Relaxed structures: Cd3AsCl3

In Cd3AsCl3, every As atom was replaced by P, Sb or Bi. Each began in the structure of Cd3AsCl3, and the atoms and the lattice relaxed within its symmetry.

Cd3AsCl3 (Pm), relaxed in PBEsol (our DFT code):
{"group": "Pm", "cell": {"a": 7.032, "b": 4.418, "c": 7.114, "beta": 95.91}, "sites": [["As", "1a", 0.3382, 0, 0.9308], ["Cd", "1a", 0.5309, 0, 0.2512], ["Cd", "1a", 0.9989, 0, 0.0181], ["Cd", "1b", 0.4413, 0.5, 0.8003], ["Cl", "1a", 0.8819, 0, 0.3363], ["Cl", "1b", 0.4546, 0.5, 0.4389], ["Cl", "1b", 0.824, 0.5, 0.8875]]}

Cd3AsCl3 (Pm), relaxed in vdW-DF3-opt2 (Quantum ESPRESSO):
{"group": "Pm", "cell": {"a": 6.836, "b": 4.524, "c": 6.92, "beta": 104.27}, "sites": [["As", "1a", 0.8966, 0, 0.312], ["Cd", "1a", 0.0441, 0, 0.0084], ["Cd", "1a", 0.2357, 0, 0.57], ["Cd", "1b", 0.757, 0.5, 0.3855], ["Cl", "1a", 0.3927, 0, 0.9363], ["Cl", "1b", 0.4048, 0.5, 0.4566], ["Cl", "1b", 0.9322, 0.5, 0.8011]]}

Cd3AsCl3 (Pm), relaxed in r2SCAN+D4 (our DFT code):
{"group": "Pm", "cell": {"a": 6.851, "b": 4.495, "c": 6.915, "beta": 102.72}, "sites": [["As", "1a", 0.9025, 0, 0.317], ["Cd", "1a", 0.0372, 0, 0.0051], ["Cd", "1a", 0.2385, 0, 0.5614], ["Cd", "1b", 0.7681, 0.5, 0.3958], ["Cl", "1a", 0.38, 0, 0.9249], ["Cl", "1b", 0.4123, 0.5, 0.4606], ["Cl", "1b", 0.9245, 0.5, 0.8049]]}

Cd3PCl3 (Pm), relaxed in r2SCAN (our DFT code):
{"group": "Pm", "cell": {"a": 6.954, "b": 4.383, "c": 6.99, "beta": 98.05}, "sites": [["Cd", "1a", 0.0106, 0, 0.0226], ["Cd", "1a", 0.5427, 0, 0.2432], ["Cd", "1b", 0.4162, 0.5, 0.7962], ["Cl", "1a", 0.8992, 0, 0.3512], ["Cl", "1b", 0.4461, 0.5, 0.4284], ["Cl", "1b", 0.818, 0.5, 0.8953], ["P", "1a", 0.3371, 0, 0.9262]]}

Cd3PCl3 (Pm), relaxed in PBEsol (our DFT code):
{"group": "Pm", "cell": {"a": 6.938, "b": 4.314, "c": 7.087, "beta": 94.2}, "sites": [["Cd", "1a", 0.0079, 0, 0.0117], ["Cd", "1a", 0.5237, 0, 0.2524], ["Cd", "1b", 0.442, 0.5, 0.8119], ["Cl", "1a", 0.8776, 0, 0.3298], ["Cl", "1b", 0.4387, 0.5, 0.4447], ["Cl", "1b", 0.8323, 0.5, 0.8724], ["P", "1a", 0.3477, 0, 0.9403]]}

Cd3PCl3 (Pm), relaxed in vdW-DF3-opt2 (Quantum ESPRESSO):
{"group": "Pm", "cell": {"a": 6.743, "b": 4.411, "c": 6.855, "beta": 103.8}, "sites": [["Cd", "1a", 0.0422, 0, 0.0186], ["Cd", "1a", 0.2325, 0, 0.5724], ["Cd", "1b", 0.7619, 0.5, 0.3737], ["Cl", "1a", 0.3944, 0, 0.9383], ["Cl", "1b", 0.4028, 0.5, 0.445], ["Cl", "1b", 0.9258, 0.5, 0.8022], ["P", "1a", 0.9035, 0, 0.3196]]}

Cd3PCl3 (Pm), relaxed in r2SCAN+D4 (our DFT code):
{"group": "Pm", "cell": {"a": 6.775, "b": 4.392, "c": 6.847, "beta": 102.33}, "sites": [["Cd", "1a", 0.036, 0, 0.0148], ["Cd", "1a", 0.2348, 0, 0.5634], ["Cd", "1b", 0.7724, 0.5, 0.3854], ["Cl", "1a", 0.3815, 0, 0.9272], ["Cl", "1b", 0.4107, 0.5, 0.4499], ["Cl", "1b", 0.9192, 0.5, 0.8059], ["P", "1a", 0.9084, 0, 0.3233]]}

Cd3PCl3 (Pm), relaxed in HSE06 (our DFT code):
{"group": "Pm", "cell": {"a": 7.05, "b": 4.356, "c": 7.224, "beta": 93.82}, "sites": [["Cd", "1a", 0.0093, 0, 0.0064], ["Cd", "1a", 0.5203, 0, 0.2556], ["Cd", "1b", 0.4413, 0.5, 0.8156], ["Cl", "1a", 0.8732, 0, 0.3193], ["Cl", "1b", 0.4419, 0.5, 0.4497], ["Cl", "1b", 0.8341, 0.5, 0.8709], ["P", "1a", 0.3497, 0, 0.9456]]}

Cd3SbCl3 (Pm), relaxed in r2SCAN (our DFT code):
{"group": "Pm", "cell": {"a": 7.096, "b": 4.699, "c": 7.22, "beta": 100.99}, "sites": [["Cd", "1a", 0.0309, 0, 0.9836], ["Cd", "1a", 0.2479, 0, 0.5506], ["Cd", "1b", 0.7715, 0.5, 0.4275], ["Cl", "1a", 0.3595, 0, 0.9015], ["Cl", "1b", 0.425, 0.5, 0.4884], ["Cl", "1b", 0.9263, 0.5, 0.8052], ["Sb", "1a", 0.9021, 0, 0.3129]]}

Cd3SbCl3 (Pm), relaxed in PBEsol (our DFT code):
{"group": "Pm", "cell": {"a": 7.123, "b": 4.636, "c": 7.206, "beta": 99.21}, "sites": [["Cd", "1a", 0.0274, 0, 0.9818], ["Cd", "1a", 0.2508, 0, 0.5444], ["Cd", "1b", 0.7784, 0.5, 0.4389], ["Cl", "1a", 0.3497, 0, 0.8912], ["Cl", "1b", 0.4302, 0.5, 0.4857], ["Cl", "1b", 0.9165, 0.5, 0.8092], ["Sb", "1a", 0.9103, 0, 0.3188]]}

Cd3SbCl3 (Pm), relaxed in vdW-DF3-opt2 (Quantum ESPRESSO):
{"group": "Pm", "cell": {"a": 6.96, "b": 4.736, "c": 7.082, "beta": 104.75}, "sites": [["Cd", "1a", 0.0446, 0, 0.9892], ["Cd", "1a", 0.2406, 0, 0.5649], ["Cd", "1b", 0.7508, 0.5, 0.4054], ["Cl", "1a", 0.3881, 0, 0.9285], ["Cl", "1b", 0.4113, 0.5, 0.485], ["Cl", "1b", 0.9452, 0.5, 0.7987], ["Sb", "1a", 0.8824, 0, 0.2981]]}

Cd3SbCl3 (Pm), relaxed in r2SCAN+D4 (our DFT code):
{"group": "Pm", "cell": {"a": 6.973, "b": 4.706, "c": 7.114, "beta": 103.07}, "sites": [["Cd", "1a", 0.037, 0, 0.9848], ["Cd", "1a", 0.2452, 0, 0.5581], ["Cd", "1b", 0.7611, 0.5, 0.4155], ["Cl", "1a", 0.3753, 0, 0.9161], ["Cl", "1b", 0.4174, 0.5, 0.4885], ["Cl", "1b", 0.9362, 0.5, 0.802], ["Sb", "1a", 0.8909, 0, 0.3047]]}

Cd3BiCl3 (Pm), relaxed in PBEsol (our DFT code) (doubtful: the cells may differ in a second way, such as a distortion that only some of them made, so their differences needn't come from the stated change):
{"group": "Pm", "cell": {"a": 6.521, "b": 4.75, "c": 7.206, "beta": 102.66}, "sites": [["Bi", "1a", 0.8106, 0, 0.2684], ["Cd", "1a", 0.0756, 0, 0.0159], ["Cd", "1a", 0.2145, 0, 0.5187], ["Cd", "1b", 0.831, 0.5, 0.4808], ["Cl", "1a", 0.3825, 0, 0.8709], ["Cl", "1b", 0.4123, 0.5, 0.473], ["Cl", "1b", 0.9366, 0.5, 0.8421]]}

Cd3BiCl3 (Pm), relaxed in vdW-DF3-opt2 (Quantum ESPRESSO) (doubtful: the cells may differ in a second way, such as a distortion that only some of them made, so their differences needn't come from the stated change):
{"group": "Pm", "cell": {"a": 6.5, "b": 4.784, "c": 7.222, "beta": 102.4}, "sites": [["Bi", "1a", 0.8014, 0, 0.264], ["Cd", "1a", 0.0869, 0, 0.025], ["Cd", "1a", 0.2069, 0, 0.519], ["Cd", "1b", 0.8335, 0.5, 0.4819], ["Cl", "1a", 0.3938, 0, 0.8699], ["Cl", "1b", 0.4053, 0.5, 0.4638], ["Cl", "1b", 0.9353, 0.5, 0.8461]]}

Cd3BiCl3 (Pm), relaxed in r2SCAN+D4 (our DFT code) (doubtful: the cells may differ in a second way, such as a distortion that only some of them made, so their differences needn't come from the stated change):
{"group": "Pm", "cell": {"a": 6.519, "b": 4.79, "c": 7.239, "beta": 102.01}, "sites": [["Bi", "1a", 0.8128, 0, 0.2719], ["Cd", "1a", 0.0763, 0, 0.016], ["Cd", "1a", 0.215, 0, 0.5197], ["Cd", "1b", 0.8271, 0.5, 0.4795], ["Cl", "1a", 0.3859, 0, 0.869], ["Cl", "1b", 0.4082, 0.5, 0.4725], ["Cl", "1b", 0.9379, 0.5, 0.8413]]}

Cd3PCl3 (Pm), held on the lattice of Cd3AsCl3, relaxed in r2SCAN (our DFT code):
{"group": "Pm", "cell": {"a": 7.025, "b": 4.485, "c": 7.03, "beta": 99.26}, "sites": [["Cd", "1a", 0.0175, 0, 0.0099], ["Cd", "1a", 0.246, 0, 0.5387], ["Cd", "1b", 0.8026, 0.5, 0.4164], ["Cl", "1a", 0.3418, 0, 0.8968], ["Cl", "1b", 0.433, 0.5, 0.4557], ["Cl", "1b", 0.8984, 0.5, 0.8178], ["P", "1a", 0.9238, 0, 0.3345]]}

Cd3PCl3 (Pm), held on the lattice of Cd3AsCl3, relaxed in PBEsol (our DFT code):
{"group": "Pm", "cell": {"a": 7.027, "b": 4.422, "c": 7.098, "beta": 96.28}, "sites": [["Cd", "1a", 0.008, 0, 0.0103], ["Cd", "1a", 0.526, 0, 0.2503], ["Cd", "1b", 0.434, 0.5, 0.8136], ["Cl", "1a", 0.8797, 0, 0.3248], ["Cl", "1b", 0.455, 0.5, 0.4444], ["Cl", "1b", 0.8252, 0.5, 0.8854], ["P", "1a", 0.3418, 0, 0.9344]]}

Cd3PCl3 (Pm), held on the lattice of Cd3AsCl3, relaxed in vdW-DF3-opt2 (Quantum ESPRESSO):
{"group": "Pm", "cell": {"a": 6.837, "b": 4.524, "c": 6.918, "beta": 104.36}, "sites": [["Cd", "1a", 0.0336, 0, 0.0152], ["Cd", "1a", 0.238, 0, 0.5625], ["Cd", "1b", 0.7747, 0.5, 0.3832], ["Cl", "1a", 0.3788, 0, 0.9319], ["Cl", "1b", 0.4125, 0.5, 0.4518], ["Cl", "1b", 0.9223, 0.5, 0.806], ["P", "1a", 0.9032, 0, 0.3191]]}

Cd3PCl3 (Pm), held on the lattice of Cd3AsCl3, relaxed in r2SCAN+D4 (our DFT code):
{"group": "Pm", "cell": {"a": 6.852, "b": 4.495, "c": 6.915, "beta": 102.72}, "sites": [["Cd", "1a", 0.0278, 0, 0.0122], ["Cd", "1a", 0.2407, 0, 0.5543], ["Cd", "1b", 0.7846, 0.5, 0.3939], ["Cl", "1a", 0.367, 0, 0.9203], ["Cl", "1b", 0.4189, 0.5, 0.4551], ["Cl", "1b", 0.915, 0.5, 0.8099], ["P", "1a", 0.9091, 0, 0.324]]}

Cd3PCl3 (Pm), held on the lattice of Cd3AsCl3, relaxed in HSE06 (our DFT code):
{"group": "Pm", "cell": {"a": 7.152, "b": 4.449, "c": 7.283, "beta": 94.69}, "sites": [["Cd", "1a", 0.0097, 0, 0.0039], ["Cd", "1a", 0.5191, 0, 0.2551], ["Cd", "1b", 0.4386, 0.5, 0.8198], ["Cl", "1a", 0.8701, 0, 0.3107], ["Cl", "1b", 0.4534, 0.5, 0.4515], ["Cl", "1b", 0.8317, 0.5, 0.8783], ["P", "1a", 0.3472, 0, 0.9439]]}
